Relaxed structures: Mg3Pd3As4

A uniaxial stress strained Mg3Pd3As4 along [111]. Positive strain is tensile. Indices refer to the conventional cell of the ordered crystal (P-43m). The atoms and the rest of the lattice relaxed, so that the only stress is the imposed one.

Mg3Pd3As4 (P-43m), -0.8% uniaxial strain along [111], relaxed in PBEsol:
{"group": "R3m", "cell": {"a": 8.411, "c": 10.189}, "sites": [["As", "3a", 0, 0, 0.2919], ["As", "9b", 0.0657, 0.5328, 0.2346], ["Mg", "9b", 0.0047, 0.5023, 0.5022], ["Pd", "9b", 0.0017, 0.5009, 0.9993]]}

Mg3Pd3As4 (P-43m), +1.6% uniaxial strain along [111], relaxed in PBEsol:
{"group": "R3m", "cell": {"a": 8.333, "c": 10.435}, "sites": [["As", "3a", 0, 0, 0.6972], ["As", "9b", 0.1968, 0.3937, 0.0996], ["Mg", "9b", 0.0068, 0.5034, 0.5034], ["Pd", "9b", 0.0027, 0.5013, 0.9979]]}

Mg3Pd3As4 (P-43m), +1.6% uniaxial strain along [111], other dimensions held, relaxed in PBEsol:
{"group": "R3m", "cell": {"a": 8.386, "c": 10.435}, "sites": [["As", "3a", 0, 0, 0.6993], ["As", "9b", 0.1986, 0.3972, 0.0998], ["Mg", "9b", 0.0035, 0.5017, 0.5022], ["Pd", "9b", 0.0014, 0.5007, 0.9982]]}
